Relaxed structures: P63/mmc WSe2(0001) on R-3m Bi2GeTe4(0001)

7 cells of WSe2(0001) on 4 of Bi2GeTe4(0001), with [1-540] along [1-210]; the film is strained by −0.7% and −0.7% in the plane and +0.7% along its normal. The learned potential PET-MAD placed the film on the substrate, for up to three pairs of terminations. DFT then relaxed up to 6 Å on each side of the interface, with the rest of the substrate held and the rest of the film rigid, and the same atoms of each slab alone.

The interface (16 Bi, 8 Ge, 56 Se, 32 Te and 28 W atoms), relaxed in r2SCAN+rVV10:
140
Lattice="8.6652 0 0 -4.3326 7.5043 0 0 0 67.2" pbc="T T F"
Te 2.169 1.252 7.691
Te 6.502 1.252 7.691
Te 0.003 5.005 7.691
Te 4.336 5.005 7.691
Bi 0.006 0.002 9.434
Bi 4.338 0.002 9.434
Bi -2.161 3.754 9.434
Bi 2.172 3.754 9.434
Te 0.002 2.503 11.542
Te 4.335 2.503 11.542
Te -2.164 6.255 11.542
Te 2.168 6.255 11.542
Ge 2.166 1.251 13.179
Ge 6.499 1.251 13.179
Ge 0 5.003 13.179
Ge 4.333 5.003 13.179
Te 0 0 14.826
Te 4.333 0 14.826
Te -2.166 3.752 14.826
Te 2.166 3.752 14.826
Bi 0 2.501 16.918
Bi 4.333 2.501 16.918
Bi -2.166 6.254 16.918
Bi 2.166 6.254 16.918
Te 2.166 1.251 18.664
Te 6.499 1.251 18.664
Te 0 5.003 18.664
Te 4.333 5.003 18.664
Te 0 0 21.785
Te 4.333 0 21.785
Te -2.166 3.752 21.785
Te 2.166 3.752 21.785
Bi 0 2.501 23.531
Bi 4.333 2.501 23.531
Bi -2.166 6.254 23.531
Bi 2.166 6.254 23.531
Te 2.166 1.251 25.624
Te 6.499 1.251 25.624
Te 0 5.003 25.624
Te 4.333 5.003 25.624
Ge 0 0 27.271
Ge 4.333 0 27.271
Ge -2.166 3.752 27.271
Ge 2.166 3.752 27.271
Te 0.011 2.492 28.925
Te 4.352 2.495 28.926
Te -2.155 6.246 28.915
Te 2.176 6.25 28.926
Bi 2.162 1.245 30.998
Bi 6.498 1.253 31.026
Bi -0.009 5.008 31.001
Bi 4.336 5.008 31.005
Te 2.173 3.743 32.719
Te -2.157 3.749 32.76
Te -4.31 7.5 32.762
Te 0.01 7.495 32.756
Se 1.64 0.578 36.274
Se 4.73 1.654 36.276
Se -0.834 2.715 36.276
Se 2.255 3.792 36.304
Se 5.343 4.866 36.277
Se -0.221 5.928 36.277
Se 2.866 7.003 36.278
W 3.493 0.217 37.949
W -1.463 4.504 37.95
W 4.728 6.653 37.95
W 6.586 1.29 37.95
W 1.016 2.359 37.959
W 4.113 3.435 37.961
W 1.632 5.579 37.962
Se 1.639 0.571 39.627
Se 4.732 1.644 39.628
Se -0.843 2.718 39.628
Se 2.255 3.79 39.636
Se 5.35 4.868 39.628
Se -0.227 5.934 39.628
Se 2.874 7.01 39.629
Se 3.49 0.221 42.87
Se 6.585 1.293 42.87
Se 1.014 2.365 42.87
Se 4.109 3.437 42.87
Se -1.462 4.509 42.87
Se 1.633 5.581 42.87
Se 4.728 6.653 42.87
W 1.633 0.579 44.545
W 4.727 1.651 44.545
W -0.843 2.723 44.545
W 2.252 3.795 44.545
W 5.346 4.867 44.545
W -0.224 5.939 44.545
W 2.871 7.011 44.545
Se 3.49 0.222 46.22
Se 6.585 1.294 46.22
Se 1.015 2.366 46.22
Se 4.109 3.438 46.22
Se -1.461 4.51 46.22
Se 1.633 5.582 46.22
Se 4.728 6.654 46.22
Se 1.631 0.588 49.46
Se 4.725 1.66 49.46
Se -0.845 2.732 49.46
Se 2.249 3.804 49.46
Se 5.344 4.876 49.46
Se -0.226 5.948 49.46
Se 2.869 7.02 49.46
W 3.488 0.231 51.134
W 6.583 1.303 51.134
W 1.012 2.375 51.134
W 4.107 3.447 51.134
W -1.464 4.519 51.134
W 1.631 5.591 51.134
W 4.726 6.663 51.134
Se 1.631 0.588 52.81
Se 4.726 1.66 52.81
Se -0.844 2.732 52.81
Se 2.25 3.804 52.81
Se 5.345 4.876 52.81
Se -0.225 5.948 52.81
Se 2.869 7.02 52.81
Se 3.49 0.223 56.123
Se 6.585 1.295 56.123
Se 1.014 2.367 56.123
Se 4.109 3.439 56.123
Se -1.461 4.511 56.123
Se 1.633 5.583 56.123
Se 4.728 6.656 56.123
W 1.633 0.582 57.792
W 4.727 1.654 57.792
W -0.843 2.726 57.792
W 2.252 3.798 57.792
W 5.346 4.87 57.792
W -0.224 5.942 57.792
W 2.871 7.014 57.792
Se 3.493 0.224 59.465
Se 6.587 1.296 59.465
Se 1.017 2.368 59.465
Se 4.112 3.44 59.465
Se -1.459 4.513 59.465
Se 1.636 5.585 59.465
Se 4.731 6.657 59.465

The strained slab of P63/mmc WSe2(0001) alone (56 Se and 28 W atoms), relaxed in r2SCAN+rVV10:
84
Lattice="8.6652 0 0 -4.3326 7.5043 0 0 0 38.4" pbc="T T F"
Se 1.639 0.581 7.591
Se 4.734 1.653 7.591
Se -0.837 2.725 7.591
Se 2.258 3.797 7.591
Se 5.353 4.869 7.591
Se -0.218 5.941 7.591
Se 2.877 7.013 7.591
W 3.495 0.223 9.264
W 6.589 1.295 9.264
W 1.019 2.368 9.264
W 4.114 3.44 9.264
W -1.457 4.512 9.264
W 1.638 5.584 9.264
W 4.733 6.656 9.264
Se 1.639 0.58 10.939
Se 4.734 1.653 10.939
Se -0.837 2.725 10.939
Se 2.258 3.797 10.939
Se 5.353 4.869 10.939
Se -0.218 5.941 10.939
Se 2.877 7.013 10.939
Se 3.496 0.212 14.229
Se 6.591 1.284 14.229
Se 1.02 2.356 14.229
Se 4.115 3.428 14.229
Se -1.456 4.5 14.229
Se 1.639 5.572 14.229
Se 4.734 6.644 14.229
W 1.639 0.57 15.904
W 4.733 1.642 15.904
W -0.837 2.714 15.904
W 2.257 3.786 15.904
W 5.352 4.858 15.904
W -0.218 5.93 15.904
W 2.877 7.002 15.904
Se 3.496 0.213 17.579
Se 6.591 1.285 17.579
Se 1.02 2.357 17.579
Se 4.115 3.429 17.579
Se -1.455 4.501 17.579
Se 1.639 5.573 17.579
Se 4.734 6.645 17.579
Se 1.636 0.579 20.819
Se 4.731 1.651 20.819
Se -0.839 2.723 20.819
Se 2.255 3.795 20.819
Se 5.35 4.867 20.819
Se -0.22 5.939 20.819
Se 2.874 7.011 20.819
W 3.494 0.222 22.493
W 6.588 1.294 22.493
W 1.018 2.366 22.493
W 4.113 3.438 22.493
W -1.458 4.51 22.493
W 1.637 5.582 22.493
W 4.732 6.654 22.493
Se 1.637 0.578 24.169
Se 4.732 1.651 24.169
Se -0.838 2.723 24.169
Se 2.256 3.795 24.169
Se 5.351 4.867 24.169
Se -0.22 5.939 24.169
Se 2.875 7.011 24.169
Se 3.496 0.214 27.482
Se 6.591 1.286 27.482
Se 1.02 2.358 27.482
Se 4.115 3.43 27.482
Se -1.456 4.503 27.482
Se 1.639 5.574 27.482
Se 4.734 6.647 27.482
W 1.639 0.573 29.151
W 4.733 1.645 29.151
W -0.837 2.717 29.151
W 2.258 3.789 29.151
W 5.352 4.861 29.151
W -0.218 5.933 29.151
W 2.877 7.005 29.151
Se 3.499 0.215 30.824
Se 6.593 1.288 30.824
Se 1.023 2.359 30.824
Se 4.118 3.432 30.824
Se -1.453 4.504 30.824
Se 1.642 5.576 30.824
Se 4.736 6.648 30.824
